Relaxed structures from a DFT study of gaseous SnH2(OMe); name: dihydrido(methoxo)tin

They can include metastable forms and fragments. An ion may have rearranged or come apart. Learned potentials proposed many of the starting structures.

The neutral form of SnH2(OMe) (1 C, 5 H, 1 O and 1 Sn atoms, doublet), relaxed in ωB97X-D3(BJ):
8
pbc="F F F"
Sn 0.915 -0.175 -1.442
H 0.811 1.549 -1.458
H 2.539 -0.73 -1.429
C -0.895 -0.104 0.875
O 0.263 -0.705 0.338
H -0.911 -0.29 1.953
H -1.81 -0.529 0.443
H -0.914 0.984 0.718

The cation of SnH2(OMe) (1 C, 5 H, 1 O and 1 Sn atoms, charge +1, singlet), relaxed in ωB97X-D3(BJ):
8
pbc="F F F"
Sn 1.253 0.079 -1.09
H 0.881 1.669 -1.477
H 2.44 -0.964 -1.629
C -0.972 -0.116 0.869
O 0.149 -0.732 0.195
H -0.762 -0.134 1.938
H -1.855 -0.716 0.654
H -1.134 0.914 0.541

The anion of SnH2(OMe) (1 C, 5 H, 1 O and 1 Sn atoms, charge -1, singlet), relaxed in ωB97X-D3(BJ):
8
pbc="F F F"
Sn 1.173 -0.436 -1.52
H 1.056 1.363 -1.383
H 2.149 -0.522 0
C -0.878 -0.063 0.606
O -0.628 -0.776 -0.557
H -1.868 -0.333 1.017
H -0.875 1.03 0.443
H -0.128 -0.261 1.394
